Relaxed structures from a DFT study of cyclo[CH(SiI2)CHCHCHCH] adsorbed on Si-terminated TiSi(210) (axes b < c < a)

They can include metastable forms and reference structures, such as a clean host or a free molecule. Learned potentials proposed many of the starting structures, and made any amorphous part.

A slab (C5H5I2Si33Ti32), relaxed in rev-vdW-DF2 with the first 36 atoms held:
77
Lattice="10.9641 0 0 -4.5495 8.8918 0 0 0 25" pbc="T T F"
Si -0.157 1.901 6
Si 4.657 3.206 6
Si -2.432 6.347 6
Si 2.382 7.652 6
Ti 2.087 3.151 6.142
Ti 6.984 4.295 6.142
Ti -0.188 7.597 6.142
Ti 4.709 8.741 6.142
Ti 1.447 0.019 6.636
Ti 6.344 1.162 6.636
Ti -0.828 4.465 6.636
Ti 4.069 5.608 6.636
Si 3.774 1.107 6.778
Si 8.588 2.413 6.778
Si 1.499 5.553 6.778
Si 6.313 6.859 6.778
Si 8.401 0.67 8.426
Si 2.251 1.975 8.426
Si 6.126 5.116 8.426
Si -0.024 6.421 8.426
Ti -0.319 1.92 8.568
Ti 4.578 3.064 8.568
Ti -2.594 6.366 8.568
Ti 2.303 7.51 8.568
Ti 7.73 3.234 9.062
Ti 1.663 4.377 9.062
Ti 5.455 7.68 9.062
Ti -0.612 8.823 9.062
Si 6.182 1.181 9.204
Si -0.907 4.322 9.204
Si 3.907 5.627 9.204
Si -3.182 8.768 9.204
Si -0.155 0.744 10.852
Si 3.72 3.885 10.852
Si -2.43 5.19 10.852
Si 1.445 8.331 10.852
Ti 8.242 0.683 11.039
Ti 2.176 1.83 11.027
Ti 5.953 5.134 11.025
Ti -0.109 6.282 11.038
Ti 5.327 2.006 11.503
Ti -0.746 3.146 11.493
Ti 3.061 6.46 11.493
Ti -2.999 7.59 11.501
Si 7.625 3.136 11.617
Si 1.513 4.374 11.646
Si 5.375 7.559 11.681
Si -0.753 8.815 11.674
Ti -0.199 0.628 13.348
Ti 3.581 3.91 13.342
Ti -2.459 5.064 13.344
Si 1.297 2.698 13.43
Ti 1.346 8.367 13.353
Si 6.193 3.933 13.494
Si -0.934 7.163 13.53
Si 3.928 8.384 13.526
Ti 7.869 1.909 13.754
Ti 2.952 0.842 13.939
Ti 0.684 5.247 13.913
Ti 5.582 6.351 13.987
Si 2.958 6.319 14.105
Si -3.178 7.613 14.134
Si 5.296 1.847 14.152
Si -0.932 3.132 14.15
Si 3.211 3.881 15.774
H 6.252 7.316 16.467
H 7.603 4.966 16.614
C 5.802 6.329 16.581
I 2.643 1.384 16.764
I 0.834 4.962 16.757
C 6.529 5.085 16.762
C 4.463 6.103 16.866
H 3.682 6.856 16.955
C 5.658 4.112 17.171
C 4.292 4.677 17.229
H 5.898 3.072 17.385
H 3.697 4.484 18.133

A slab (C5H5I2Si33Ti32), relaxed in rev-vdW-DF2 with the first 36 atoms held:
77
Lattice="10.9641 0 0 -4.5495 8.8918 0 0 0 25" pbc="T T F"
Si -0.157 1.901 6
Si 4.657 3.206 6
Si -2.432 6.347 6
Si 2.382 7.652 6
Ti 2.087 3.151 6.142
Ti 6.984 4.295 6.142
Ti -0.188 7.597 6.142
Ti 4.709 8.741 6.142
Ti 1.447 0.019 6.636
Ti 6.344 1.162 6.636
Ti -0.828 4.465 6.636
Ti 4.069 5.608 6.636
Si 3.774 1.107 6.778
Si 8.588 2.413 6.778
Si 1.499 5.553 6.778
Si 6.313 6.859 6.778
Si 8.401 0.67 8.426
Si 2.251 1.975 8.426
Si 6.126 5.116 8.426
Si -0.024 6.421 8.426
Ti -0.319 1.92 8.568
Ti 4.578 3.064 8.568
Ti -2.594 6.366 8.568
Ti 2.303 7.51 8.568
Ti 7.73 3.234 9.062
Ti 1.663 4.377 9.062
Ti 5.455 7.68 9.062
Ti -0.612 8.823 9.062
Si 6.182 1.181 9.204
Si -0.907 4.322 9.204
Si 3.907 5.627 9.204
Si -3.182 8.768 9.204
Si -0.155 0.744 10.852
Si 3.72 3.885 10.852
Si -2.43 5.19 10.852
Si 1.445 8.331 10.852
Ti 8.237 0.682 11.038
Ti 2.169 1.839 11.04
Ti 5.963 5.14 11.027
Ti -0.11 6.271 11.024
Ti 5.324 1.999 11.495
Ti -0.726 3.147 11.492
Ti 3.06 6.463 11.502
Ti -3.011 7.59 11.5
Si 7.64 3.115 11.647
Si -0.754 8.796 11.616
Si 1.517 4.384 11.68
Si 5.368 7.571 11.676
Ti 3.598 3.924 13.349
Ti -2.494 5.068 13.34
Ti 1.325 8.387 13.344
Ti -0.187 0.648 13.351
Si 6.154 3.918 13.429
Si 1.341 2.727 13.524
Si -0.941 7.168 13.495
Si 3.922 8.389 13.528
Ti 2.948 0.822 13.755
Ti 7.862 1.928 13.911
Ti 5.621 6.345 13.94
Ti 0.663 5.256 13.992
Si -0.905 3.155 14.103
Si 2.972 6.313 14.135
Si -3.162 7.668 14.148
Si 5.2 1.865 14.152
Si 8.236 4.789 15.773
H 1.84 5.21 16.468
C 0.778 5.432 16.579
H 0.747 7.691 16.605
I 7.715 2.231 16.754
I 5.876 5.793 16.766
C 0.206 6.756 16.755
C -0.198 4.489 16.869
H -0.053 3.414 16.961
C -1.448 5.197 17.227
C -1.094 6.632 17.163
H -1.79 7.443 17.375
H -1.957 4.835 18.132

A slab (C5H5I2Si33Ti32), relaxed in rev-vdW-DF2 with the first 36 atoms held:
77
Lattice="10.9641 0 0 -4.5495 8.8918 0 0 0 25" pbc="T T F"
Si -0.157 1.901 6
Si 4.657 3.206 6
Si -2.432 6.347 6
Si 2.382 7.652 6
Ti 2.087 3.151 6.142
Ti 6.984 4.295 6.142
Ti -0.188 7.597 6.142
Ti 4.709 8.741 6.142
Ti 1.447 0.019 6.636
Ti 6.344 1.162 6.636
Ti -0.828 4.465 6.636
Ti 4.069 5.608 6.636
Si 3.774 1.107 6.778
Si 8.588 2.413 6.778
Si 1.499 5.553 6.778
Si 6.313 6.859 6.778
Si 8.401 0.67 8.426
Si 2.251 1.975 8.426
Si 6.126 5.116 8.426
Si -0.024 6.421 8.426
Ti -0.319 1.92 8.568
Ti 4.578 3.064 8.568
Ti -2.594 6.366 8.568
Ti 2.303 7.51 8.568
Ti 7.73 3.234 9.062
Ti 1.663 4.377 9.062
Ti 5.455 7.68 9.062
Ti -0.612 8.823 9.062
Si 6.182 1.181 9.204
Si -0.907 4.322 9.204
Si 3.907 5.627 9.204
Si -3.182 8.768 9.204
Si -0.155 0.744 10.852
Si 3.72 3.885 10.852
Si -2.43 5.19 10.852
Si 1.445 8.331 10.852
Ti 8.238 0.69 11.039
Ti 2.167 1.83 11.013
Ti 5.961 5.133 11.024
Ti -0.109 6.29 11.036
Ti 5.33 2.017 11.504
Ti -0.742 3.139 11.532
Ti 3.055 6.454 11.499
Ti -2.998 7.584 11.488
Si 1.517 4.371 11.601
Si 7.64 3.123 11.673
Si 5.368 7.557 11.681
Si -0.763 8.833 11.667
Ti -0.205 0.625 13.315
Ti 3.585 3.96 13.347
Ti 1.329 8.394 13.349
Si 1.322 2.754 13.413
Ti -2.477 5.112 13.353
Si 6.178 3.948 13.486
Si -0.947 7.198 13.52
Si 3.9 8.403 13.49
Ti 0.69 5.307 13.75
Ti 2.918 0.855 13.941
Ti 7.88 1.946 13.943
Ti 5.585 6.367 14.018
Si -3.179 7.628 14.125
Si 5.234 1.873 14.155
Si -0.874 3.285 14.238
Si 2.922 6.345 14.158
Si -0.292 1.294 15.632
H 7.578 0.569 16.283
H 6.594 3.06 16.482
C 8.127 1.467 16.574
I 2.19 1.448 16.719
C 7.602 2.739 16.747
I 5.473 6.185 16.711
C 9.489 1.448 17.173
C 8.563 3.565 17.428
C -1.298 2.81 17.721
H 8.421 4.622 17.65
H 9.736 0.588 17.814
H -0.394 3.148 18.226

A slab (C5H5I2Si33Ti32), relaxed in rev-vdW-DF2 with the first 36 atoms held:
77
Lattice="10.9641 0 0 -4.5495 8.8918 0 0 0 25" pbc="T T F"
Si -0.157 1.901 6
Si 4.657 3.206 6
Si -2.432 6.347 6
Si 2.382 7.652 6
Ti 2.087 3.151 6.142
Ti 6.984 4.295 6.142
Ti -0.188 7.597 6.142
Ti 4.709 8.741 6.142
Ti 1.447 0.019 6.636
Ti 6.344 1.162 6.636
Ti -0.828 4.465 6.636
Ti 4.069 5.608 6.636
Si 3.774 1.107 6.778
Si 8.588 2.413 6.778
Si 1.499 5.553 6.778
Si 6.313 6.859 6.778
Si 8.401 0.67 8.426
Si 2.251 1.975 8.426
Si 6.126 5.116 8.426
Si -0.024 6.421 8.426
Ti -0.319 1.92 8.568
Ti 4.578 3.064 8.568
Ti -2.594 6.366 8.568
Ti 2.303 7.51 8.568
Ti 7.73 3.234 9.062
Ti 1.663 4.377 9.062
Ti 5.455 7.68 9.062
Ti -0.612 8.823 9.062
Si 6.182 1.181 9.204
Si -0.907 4.322 9.204
Si 3.907 5.627 9.204
Si -3.182 8.768 9.204
Si -0.155 0.744 10.852
Si 3.72 3.885 10.852
Si -2.43 5.19 10.852
Si 1.445 8.331 10.852
Ti 8.238 0.68 11.028
Ti 2.17 1.835 11.021
Ti 5.965 5.137 11.031
Ti -0.116 6.29 11.044
Ti 5.339 2.001 11.505
Ti -0.736 3.151 11.485
Ti 3.054 6.452 11.499
Ti -3.022 7.581 11.539
Si 1.517 4.374 11.604
Si 7.655 3.111 11.652
Si 5.363 7.558 11.676
Si -0.767 8.828 11.677
Ti -0.241 0.689 13.297
Ti 3.593 3.945 13.342
Si 1.314 2.768 13.438
Si 6.158 3.877 13.386
Ti -2.529 5.083 13.391
Ti 1.338 8.373 13.356
Si -0.943 7.198 13.529
Si 3.905 8.37 13.481
Ti 0.675 5.295 13.755
Ti 2.981 0.943 13.927
Ti 7.911 1.907 13.933
Ti 5.63 6.32 13.958
Si -0.898 3.254 14.118
Si 5.297 1.859 14.211
Si 2.949 6.314 14.161
Si -3.167 7.83 14.172
C 7.231 5.605 15.646
Si 10.69 0.444 15.74
H 7.972 4.782 15.678
C -3.339 7.029 15.974
C 5.897 5.418 16.13
H 5.372 4.463 16.152
C 5.339 6.641 16.499
H -2.376 7.141 16.492
I 2.191 1.463 16.707
C 6.417 7.676 16.699
I 8.401 1.409 16.832
H 4.335 6.753 16.908
H 6.597 7.874 17.773
